Relaxed surfaces of LiW8N32Si16 (Cm)

Miller indices refer to the conventional cell with roughly a = 10.0 Å, b = 11.6 Å, c = 10.1 Å, beta = 99.5°. A slab's termination, or an adsorbate's site, needn't be the most stable one. Unless it was free, the lattice is the bulk crystal's, which may come from another functional.

A (001) slab with H added as an adsorbate (1 H, 1 Li, 32 N, 16 Si and 8 W atoms), relaxed in r2SCAN with the first 32 atoms held:
58
Lattice="7.6782 0 0 -1.0968 7.5994 0 0 0 23.3475" pbc="T T F"
N 6.033 0.315 6.163
N 1.096 1.266 6.157
N 3.84 2.216 6.16
N 6.582 3.166 6.16
N 1.645 4.118 6.16
N 4.388 5.067 6.162
N -0.55 6.016 6.163
N 2.193 6.967 6.16
Si 7.13 1.582 6.649
Si 2.194 2.533 6.646
Si 0.548 7.283 6.649
Si 4.387 0.633 6.65
Si 4.937 3.484 6.65
Si 0 4.433 6.65
Si 2.743 5.384 6.65
Si 5.484 6.332 6.656
N 4.389 0.632 8.387
N 7.129 1.58 8.386
N 2.192 2.532 8.381
N 4.94 3.485 8.386
N -0.002 4.434 8.387
N 2.744 5.387 8.386
N 5.484 6.332 8.395
N 0.545 7.282 8.386
W 2.742 0.947 9.626
W 5.485 1.897 9.629
W 0.546 2.849 9.626
W 3.29 3.799 9.622
W 6.039 4.751 9.64
W 1.094 5.7 9.629
W 3.84 6.656 9.64
W 6.58 7.598 9.637
N 4.387 0.637 10.865
N 7.119 1.583 10.872
N 2.2 2.531 10.948
N 4.937 3.483 10.865
N -0.002 4.432 10.873
N 2.747 5.39 10.872
N 5.483 6.333 10.891
N 0.551 7.274 10.872
Si 4.404 0.618 12.564
Si 7.124 1.571 12.591
Si 4.968 3.494 12.566
Si 0.004 4.443 12.593
Si 2.739 5.397 12.591
Si 5.487 6.327 12.616
Si 0.536 7.273 12.591
Si 2.178 2.538 12.958
N 6.024 0.306 13.113
N 1.041 1.203 13.092
N 3.944 2.201 13.12
N 6.596 3.166 13.104
N 1.624 4.2 13.095
N 4.385 5.054 13.113
N -0.556 6.009 13.108
N 2.196 6.989 13.104
H 2.171 2.535 14.632
Li 3.743 2.213 15.048

A (001) slab (1 Li, 32 N, 16 Si and 8 W atoms), relaxed in r2SCAN with the first 32 atoms held:
57
Lattice="7.6782 0 0 -1.0968 7.5994 0 0 0 23.3475" pbc="T T F"
N 6.033 0.315 6.163
N 1.096 1.266 6.157
N 3.84 2.216 6.16
N 6.582 3.166 6.16
N 1.645 4.118 6.16
N 4.388 5.067 6.162
N -0.55 6.016 6.163
N 2.193 6.967 6.16
Si 7.13 1.582 6.649
Si 2.194 2.533 6.646
Si 0.548 7.283 6.649
Si 4.387 0.633 6.65
Si 4.937 3.484 6.65
Si 0 4.433 6.65
Si 2.743 5.384 6.65
Si 5.484 6.332 6.656
N 4.389 0.632 8.387
N 7.129 1.58 8.386
N 2.192 2.532 8.381
N 4.94 3.485 8.386
N -0.002 4.434 8.387
N 2.744 5.387 8.386
N 5.484 6.332 8.395
N 0.545 7.282 8.386
W 2.742 0.947 9.626
W 5.485 1.897 9.629
W 0.546 2.849 9.626
W 3.29 3.799 9.622
W 6.039 4.751 9.64
W 1.094 5.7 9.629
W 3.84 6.656 9.64
W 6.58 7.598 9.637
N 4.382 0.645 10.883
N 7.129 1.584 10.881
N 2.201 2.53 10.874
N 4.929 3.475 10.879
N 0.005 4.43 10.885
N 2.741 5.381 10.88
N 5.484 6.334 10.89
N 0.55 7.283 10.88
Si 4.393 0.617 12.597
Si 7.13 1.583 12.608
Si 2.178 2.536 12.588
Si 4.947 3.496 12.593
Si 0.002 4.436 12.613
Si 2.742 5.382 12.606
Si 5.489 6.334 12.617
Si 0.547 7.28 12.606
N 6.031 0.32 13.118
N 1.1 1.268 13.112
N 6.579 3.166 13.115
N 1.649 4.113 13.115
N 4.388 5.064 13.116
N -0.546 6.017 13.116
N 2.195 6.967 13.114
N 3.838 2.217 13.163
Li 3.816 2.225 15.231
